Relaxed surfaces of ScWB4 (Cmmm)

Miller indices refer to the conventional cell with roughly a = 7.3 Å, b = 9.3 Å, c = 3.5 Å. A slab's termination, or an adsorbate's site, needn't be the most stable one. Unless it was free, the lattice is the bulk crystal's, which may come from another functional.

A (010) slab (24 B, 6 Sc and 6 W atoms), relaxed in r2SCAN:
36
Lattice="3.5243 0 0 0 7.2689 0 0 0 27.9454" pbc="T T F"
Sc 0 0 7.631
B 1.762 1.812 7.943
B 1.762 5.457 7.943
B 1.762 3.634 8.344
W 0 2.379 9.205
W 0 4.89 9.205
B 1.762 0.853 9.437
B 1.762 6.416 9.437
B 1.762 3.634 10.191
B 1.762 2.017 10.825
B 1.762 5.251 10.825
Sc 0 0 11.213
Sc 0 3.634 12.08
B 1.762 1.668 12.497
B 1.762 5.601 12.497
B 1.762 0 13.091
W 0 1.253 13.973
B 1.762 2.767 13.973
B 1.762 4.502 13.973
W 0 6.016 13.973
B 1.762 0 14.855
B 1.762 1.668 15.449
B 1.762 5.601 15.449
Sc 0 3.634 15.865
Sc 0 0 16.732
B 1.762 2.017 17.12
B 1.762 5.251 17.12
B 1.762 3.634 17.755
B 1.762 0.853 18.509
B 1.762 6.416 18.509
W 0 2.379 18.74
W 0 4.89 18.74
B 1.762 3.634 19.601
B 1.762 1.812 20.003
B 1.762 5.457 20.003
Sc 0 0 20.314

A (131) slab (40 B, 10 Sc and 10 W atoms), relaxed in r2SCAN:
60
Lattice="6.8666 0 0 -2.0385 7.8168 0 0 0 24.8585" pbc="T T F"
B 5.021 0.714 7.648
B 0.468 4.436 7.573
B 3.787 1.843 7.65
W 5.711 2.844 7.752
Sc 0.667 7.046 7.919
B 4.869 6.459 7.985
B -1.122 5.057 8.148
B 1.039 2.929 8.241
Sc 3.193 4.299 8.303
B 2.3 1.676 8.406
B 3.304 7.032 8.414
W 0.215 0.788 8.5
B 5.306 3.758 9.73
B 2.294 6.356 9.743
B -0.306 2.564 9.811
W 0.53 4.713 9.763
B 1.89 0.499 9.987
Sc 4.469 1.17 10.097
W 1.874 2.676 10.504
Sc 4.918 6.283 10.533
B 0.708 6.927 10.48
B 0.178 1.118 10.707
B 2.712 4.902 10.652
B 3.982 3.703 10.777
B 1.509 4.559 11.903
B 0.24 5.763 11.869
B 6.11 0.547 12.036
B 3.565 2.536 12.14
W 2.368 6.745 12.054
Sc -0.664 3.186 12.199
Sc 1.875 0.509 12.659
B 4.512 1.159 12.719
B 1.967 3.149 12.822
W 3.67 4.767 12.804
B -1.068 5.749 12.989
B 4.529 6.953 12.956
B 2.056 7.809 14.082
B 1.032 2.577 14.151
B 3.326 6.61 14.206
Sc 1.121 5.229 14.326
W 6.203 1.02 14.355
B 5.33 4.585 14.378
Sc 3.608 2.526 14.761
B -0.679 3.196 14.872
B 1.516 1.131 15.048
B 3.745 5.156 15.116
W -1.359 6.799 15.095
B 0.733 7.754 15.129
W 0.995 2.907 16.359
B 2.734 4.48 16.445
B 5.777 2.019 16.452
B 0.171 0.766 16.618
Sc 2.846 7.214 16.556
B 0.294 6.455 16.71
Sc 5.372 4.466 16.939
B 1.17 5.053 16.874
W 2.366 0.851 17.107
B 4.29 1.852 17.208
B 3.056 2.981 17.21
B -1.296 7.076 17.286

A (221) slab (40 B, 10 Sc and 10 W atoms), relaxed in r2SCAN:
60
Lattice="5.8932 0 0 1.4103 9.0787 0 0 0 24.8506" pbc="T T F"
B 2.115 5.497 7.542
B 3.031 1.135 7.727
B 1.327 1.157 7.707
W 2.177 3.164 7.813
B 5.075 5.51 7.928
Sc 3.627 7.55 7.891
B 6.579 4.767 8.133
B 3.62 4.835 8.199
Sc 5.143 2.564 8.302
W 6.535 7.033 8.283
B 0.178 0.107 8.403
B 4.161 0.06 8.432
B 1.215 3.633 9.717
B 3.123 3.604 9.722
W 2.18 5.672 9.821
B 2.117 8.084 9.752
B 5.121 7.983 9.902
Sc 2.199 1.135 10.1
W 5.118 0.622 10.524
Sc 5.148 5.267 10.489
B 3.593 7.472 10.486
B 6.609 7.359 10.567
B 6.014 2.792 10.723
B 4.189 2.75 10.779
B 1.259 6.312 11.896
B 3.119 6.325 11.867
B 0.687 1.729 12.012
W 2.182 8.449 12.045
B 3.718 1.61 12.133
Sc 2.176 3.825 12.249
Sc 5.127 7.989 12.602
B 2.175 1.126 12.718
B 5.206 1.007 12.839
W 5.122 3.366 12.805
B 4.184 5.49 12.984
B 6.045 5.503 12.954
B 7.183 9.023 14.128
B 3.114 9.065 14.071
W 0.775 2.114 14.327
B 0.695 4.456 14.284
B 3.711 4.343 14.365
Sc 2.156 6.548 14.362
Sc 3.694 1.601 14.751
B 2.182 3.832 14.949
W 5.124 6.143 15.03
B 5.186 3.731 15.099
B 4.18 8.211 15.129
B 6.089 8.182 15.134
B 5.715 2.629 16.448
B 1.733 2.677 16.418
Sc 0.75 0.172 16.548
W 0.768 4.782 16.567
B 3.684 6.98 16.652
B 6.618 7.048 16.717
B 2.228 6.305 16.923
Sc 3.676 4.265 16.96
W 5.126 8.651 17.037
B 2.862 1.602 17.124
B 4.566 1.579 17.144
B 5.188 6.318 17.309

A (021) slab (32 B, 8 Sc and 8 W atoms), relaxed in r2SCAN with the first 17 atoms held:
48
Lattice="6.8666 0 0 -3.0192 6.1672 0 0 0 25.8572" pbc="T T F"
B 6.556 0.194 11.052
B 0.971 1.343 11.415
B 3.068 4.705 11.415
W 4.395 0.066 11.923
W 5.721 2.191 11.923
B 2.278 0.913 12.431
B 4.029 3.72 12.431
B 3.56 2.063 12.795
Sc 1.387 3.418 13.063
B -1.251 4.037 13.326
B -0.328 5.516 13.326
Sc -2.967 6.134 13.59
B 4.747 1.322 13.858
B -0.838 2.472 14.222
B 1.259 5.833 14.222
W 2.586 1.194 14.729
W 3.912 3.32 14.729
Sc 4.859 1.253 7.72
B 2.438 1.792 7.985
B 3.31 3.19 7.985
Sc 0.752 3.815 8.22
B -1.566 5.26 8.334
B 2.735 0.175 8.531
B 4.893 3.634 8.531
W 0.71 1.049 9.109
W 3.218 5.069 9.109
B -0.994 2.596 9.589
B 1.078 5.919 9.589
B 5.365 0.937 9.989
Sc 3.187 2.296 10.365
B 0.548 2.911 10.539
B 1.474 4.396 10.539
Sc -1.136 4.992 10.856
B 0.484 2.036 15.214
B 2.231 4.837 15.214
B 1.753 3.19 15.602
Sc -0.426 4.549 15.739
B 0.928 0.41 16.071
B 3.887 5.153 16.071
Sc 5.135 1.081 16.349
B 3.028 2.394 16.75
B 2.55 0.701 17.02
B 4.339 3.569 17.02
W 0.86 2.207 17.426
W 2.243 4.424 17.426
B -1.06 3.105 17.697
B 0.592 5.754 17.697
B 0.174 4.175 18.054
